Relaxed structures: Pm-3m RbMnF3(100) on F-43m CuI(100)

1 cell of RbMnF3(100) on 2 of CuI(100), with [01-1] along [001]; the film is strained by +0.8% and +0.8% in the plane and −0.4% along its normal. The learned potential PET-MAD placed the film on the substrate, for up to three pairs of terminations. DFT then relaxed up to 6 Å on each side of the interface, with the rest of the substrate held and the rest of the film rigid, and the same atoms of each slab alone.

The interface (14 Cu, 30 F, 14 I, 10 Mn and 10 Rb atoms), relaxed in r2SCAN+rVV10:
78
Lattice="4.2321 4.2321 0 -4.2321 4.2321 0 0 0 53.76" pbc="T T F"
I -0.122 2.044 7.262
I 0.114 6.283 7.275
Cu 2.108 2.864 8.073
Cu 0.019 4.154 8.757
Cu -0.026 8.394 8.764
I -2.119 4.219 10.363
I 2.112 4.225 10.419
Cu -2.116 2.116 11.887
Cu 2.116 2.116 11.887
I 0 2.116 13.383
I 0 6.348 13.383
Cu 0 0 14.879
Cu 0 4.232 14.879
I -2.116 4.232 16.376
I 2.116 4.232 16.376
Cu -2.116 2.116 17.872
Cu 2.116 2.116 17.872
I 0 2.116 19.368
I 0 6.348 19.368
Cu 0 0 20.864
Cu 0 4.232 20.864
I -2.107 4.256 22.363
I 2.106 4.256 22.363
Cu -2.111 2.139 23.859
Cu 2.105 2.14 23.861
I -0.003 1.983 25.369
I -0.003 6.552 25.361
Cu -0.007 4.253 26.269
F -0.022 4.459 28.326
F -2.139 2.347 28.413
Mn -0.028 2.267 28.395
F 2.089 2.345 28.413
Mn -0.027 6.636 28.39
F -0.026 0.22 28.529
F -0.028 2.392 30.465
Rb -2.126 4.458 30.455
Rb 2.07 4.463 30.456
F -0.026 6.523 30.463
F -0.031 0.235 32.546
F -2.147 2.352 32.563
Mn -0.03 2.353 32.562
F 2.086 2.353 32.563
F -0.032 4.468 32.579
Mn -0.031 6.583 32.562
F -0.033 2.359 34.659
Rb -2.149 4.475 34.659
Rb 2.083 4.475 34.659
F -0.033 6.591 34.659
F -0.033 0.243 36.75
F -2.149 2.359 36.75
Mn -0.033 2.359 36.75
F 2.083 2.359 36.75
F -0.033 4.475 36.75
Mn -0.033 6.591 36.75
F -0.033 2.359 38.841
Rb -2.149 4.475 38.841
Rb 2.083 4.475 38.841
F -0.033 6.591 38.841
F -0.033 0.243 40.931
F -2.149 2.359 40.931
Mn -0.033 2.359 40.931
F 2.083 2.359 40.931
F -0.033 4.475 40.931
Mn -0.033 6.591 40.931
F -0.034 2.357 42.925
Rb -2.15 4.474 42.894
Rb 2.082 4.474 42.895
F -0.034 6.589 42.925
F -0.036 0.242 44.904
F -2.151 2.355 44.905
Mn -0.036 2.358 44.929
F 2.081 2.356 44.906
F -0.035 4.474 44.905
Mn -0.036 6.59 44.929
Rb -2.152 4.472 46.81
Rb 2.083 4.474 46.811
F -0.037 2.357 46.878
F -0.036 6.59 46.878

The strained slab of Pm-3m RbMnF3(100) alone (30 F, 10 Mn and 10 Rb atoms), relaxed in r2SCAN+rVV10:
50
Lattice="4.2321 4.2321 0 -4.2321 4.2321 0 0 0 32" pbc="T T F"
F -0.063 0.335 6.672
F -2.176 2.464 6.656
Mn -0.072 2.456 6.698
F 2.04 2.462 6.675
F -0.061 4.582 6.659
Mn -0.072 6.688 6.698
Rb -2.188 4.588 8.728
Rb 2.059 4.567 8.728
F -0.073 2.467 8.754
F -0.056 6.687 8.754
F -0.067 0.344 10.835
F -2.182 2.459 10.847
Mn -0.068 2.461 10.844
F 2.05 2.459 10.834
F -0.067 4.576 10.845
Mn -0.064 6.691 10.844
F -0.066 2.459 12.931
Rb -2.182 4.575 12.931
Rb 2.051 4.575 12.931
F -0.066 6.691 12.931
F -0.065 0.343 15.021
F -2.182 2.459 15.021
Mn -0.066 2.459 15.021
F 2.051 2.459 15.021
F -0.066 4.575 15.021
Mn -0.066 6.691 15.021
F -0.066 2.459 17.112
Rb -2.182 4.575 17.112
Rb 2.051 4.575 17.112
F -0.066 6.691 17.112
F -0.065 0.343 19.203
F -2.182 2.459 19.203
Mn -0.066 2.459 19.203
F 2.051 2.459 19.203
F -0.066 4.575 19.203
Mn -0.066 6.691 19.203
F -0.066 2.457 21.197
Rb -2.182 4.574 21.165
Rb 2.05 4.574 21.166
F -0.067 6.689 21.197
F -0.068 0.343 23.175
F -2.184 2.455 23.176
Mn -0.068 2.458 23.2
F 2.048 2.456 23.177
F -0.068 4.575 23.176
Mn -0.068 6.69 23.2
F -0.069 2.457 25.149
Rb -2.184 4.572 25.082
Rb 2.051 4.574 25.082
F -0.068 6.691 25.149

The interface (14 Cu, 30 F, 14 I, 10 Mn and 10 Rb atoms), relaxed in r2SCAN+rVV10:
78
Lattice="4.2321 4.2321 0 -4.2321 4.2321 0 0 0 53.76" pbc="T T F"
I -0.122 2.044 7.098
I 0.114 6.283 7.111
Cu 2.108 2.864 7.909
Cu 0.019 4.154 8.593
Cu -0.026 8.394 8.6
I -2.119 4.219 10.199
I 2.112 4.225 10.255
Cu -2.116 2.116 11.723
Cu 2.116 2.116 11.723
I 0 2.116 13.219
I 0 6.348 13.219
Cu 0 0 14.716
Cu 0 4.232 14.716
I -2.116 4.232 16.212
I 2.116 4.232 16.212
Cu -2.116 2.116 17.708
Cu 2.116 2.116 17.708
I 0 2.116 19.204
I 0 6.348 19.204
Cu 0 0 20.701
Cu 0 4.232 20.701
I -2.106 4.238 22.185
I 2.111 4.238 22.186
Cu -2.101 2.122 23.672
Cu -2.103 6.354 23.672
I 0.013 1.978 25.186
I 0.013 6.511 25.182
Cu 0.031 4.244 26.138
F 0.054 4.266 28.182
Rb -2.071 2.154 28.313
F -4.175 4.269 28.306
Rb -2.067 6.386 28.313
F 0.053 2.175 30.34
Mn -4.178 4.272 30.311
F -2.041 4.272 30.335
Mn 0.054 4.271 30.333
F 2.15 4.272 30.334
F 0.053 6.367 30.34
Rb -2.059 2.157 32.424
F -4.175 4.273 32.411
F 0.058 4.272 32.425
Rb -2.058 6.389 32.424
F 0.059 2.157 34.51
Mn -4.173 4.273 34.51
F -2.057 4.273 34.51
Mn 0.059 4.273 34.51
F 2.175 4.273 34.51
F 0.059 6.389 34.51
Rb -2.057 2.157 36.601
F -4.173 4.273 36.601
F 0.059 4.273 36.601
Rb -2.057 6.389 36.601
F 0.059 2.157 38.691
Mn -4.173 4.273 38.691
F -2.057 4.273 38.691
Mn 0.059 4.273 38.691
F 2.175 4.273 38.691
F 0.059 6.389 38.691
Rb -2.057 2.157 40.782
F -4.173 4.273 40.782
F 0.059 4.273 40.782
Rb -2.057 6.389 40.782
F 0.056 2.162 42.778
Mn -4.177 4.277 42.763
F -2.064 4.273 42.779
Mn 0.053 4.275 42.762
F 2.174 4.274 42.781
F 0.055 6.388 42.779
F -4.172 4.274 44.746
F 0.048 4.27 44.745
Rb -2.064 2.151 44.843
Rb -2.057 6.389 44.846
Mn -4.157 4.276 46.747
Mn 0.051 4.264 46.745
F 0.052 1.914 46.858
F -1.822 4.271 46.859
F 1.917 4.272 46.858
F 0.053 6.641 46.858

The strained slab of Pm-3m RbMnF3(100) alone (30 F, 10 Mn and 10 Rb atoms), relaxed in r2SCAN+rVV10:
50
Lattice="4.2321 4.2321 0 -4.2321 4.2321 0 0 0 32" pbc="T T F"
F -4.171 4.276 6.606
F 0.061 4.276 6.606
Rb -2.055 2.16 6.743
Rb -2.055 6.392 6.743
F 0.062 2.16 8.711
Mn -4.17 4.277 8.658
F -2.054 4.276 8.71
Mn 0.062 4.277 8.658
F 2.178 4.276 8.71
F 0.062 6.392 8.711
F -4.168 4.278 10.738
F 0.064 4.278 10.738
Rb -2.051 2.162 10.772
Rb -2.051 6.394 10.772
F 0.067 2.164 12.8
Mn -4.165 4.28 12.8
F -2.049 4.28 12.8
Mn 0.067 4.28 12.8
F 2.183 4.28 12.8
F 0.067 6.396 12.8
Rb -2.049 2.164 14.891
F -4.165 4.28 14.891
F 0.067 4.28 14.891
Rb -2.049 6.396 14.891
F 0.067 2.164 16.981
Mn -4.165 4.28 16.981
F -2.049 4.28 16.981
Mn 0.067 4.28 16.981
F 2.183 4.28 16.981
F 0.067 6.396 16.981
Rb -2.049 2.164 19.072
F -4.165 4.28 19.072
F 0.067 4.28 19.072
Rb -2.049 6.396 19.072
F 0.064 2.168 21.067
Mn -4.169 4.283 21.053
F -2.055 4.279 21.069
Mn 0.062 4.282 21.052
F 2.182 4.28 21.071
F 0.063 6.394 21.069
F -4.164 4.281 23.036
F 0.057 4.276 23.035
Rb -2.055 2.158 23.133
Rb -2.049 6.396 23.136
Mn -4.148 4.282 25.037
Mn 0.059 4.27 25.035
F 0.06 1.92 25.148
F -1.814 4.277 25.149
F 1.925 4.279 25.148
F 0.061 6.648 25.148

The interface (14 Cu, 30 F, 14 I, 10 Mn and 10 Rb atoms), relaxed in r2SCAN+rVV10:
78
Lattice="4.2321 4.2321 0 -4.2321 4.2321 0 0 0 56" pbc="T T F"
I -0.016 2.108 6.573
Cu -0.004 0.801 8.676
Cu -0.004 3.424 8.672
I -2.119 4.234 9.893
I 2.111 4.23 9.894
Cu -2.106 6.347 11.4
Cu 2.11 6.347 11.396
I 0 2.116 12.899
I 0 6.348 12.899
Cu 0 0 14.395
Cu 0 4.232 14.395
I -2.116 4.232 15.892
I 2.116 4.232 15.892
Cu -2.116 2.116 17.388
Cu 2.116 2.116 17.388
I 0 2.116 18.884
I 0 6.348 18.884
Cu 0 0 20.381
Cu 0 4.232 20.381
I -2.116 4.232 21.877
I 2.116 4.232 21.877
Cu 2.115 2.121 23.377
Cu 2.113 6.347 23.368
I -0.01 2.118 24.865
I 0.004 6.332 24.868
Cu -3.396 4.203 26.016
Cu -0.857 4.2 26.059
I -2.163 4.466 28.152
F 1.653 4.838 31.018
Rb -0.45 2.707 31.102
F -2.599 4.864 31.065
Rb -0.461 6.958 31.076
F -0.462 0.611 33.118
F -2.582 2.729 33.106
F 1.652 2.736 33.119
Mn -2.584 4.844 33.097
F -0.472 4.846 33.105
Mn 1.648 4.843 33.067
Rb -0.469 2.733 35.191
F -2.582 4.847 35.187
F 1.645 4.852 35.184
Rb -0.468 6.965 35.189
F -0.469 0.618 37.272
F -2.585 2.734 37.272
F 1.647 2.734 37.272
Mn -2.585 4.85 37.272
F -0.469 4.85 37.272
Mn 1.647 4.85 37.272
Rb -0.469 2.734 39.363
F -2.585 4.85 39.363
F 1.647 4.85 39.363
Rb -0.469 6.966 39.363
F -0.469 0.618 41.454
F -2.585 2.734 41.454
F 1.647 2.734 41.454
Mn -2.585 4.85 41.454
F -0.469 4.85 41.454
Mn 1.647 4.85 41.454
Rb -0.469 2.734 43.544
F -2.585 4.85 43.544
F 1.647 4.85 43.544
Rb -0.469 6.966 43.544
F -0.475 0.617 45.541
F -2.587 2.738 45.54
F 1.644 2.732 45.541
Mn -2.59 4.852 45.525
F -0.47 4.85 45.543
Mn 1.643 4.854 45.525
F -2.595 4.846 47.507
F 1.648 4.851 47.508
Rb -0.469 2.734 47.608
Rb -0.475 6.96 47.605
Mn -2.593 4.84 49.507
Mn 1.664 4.853 49.509
F -0.234 0.615 49.622
F 1.642 2.986 49.621
F -0.727 4.849 49.621
F 1.64 6.723 49.62
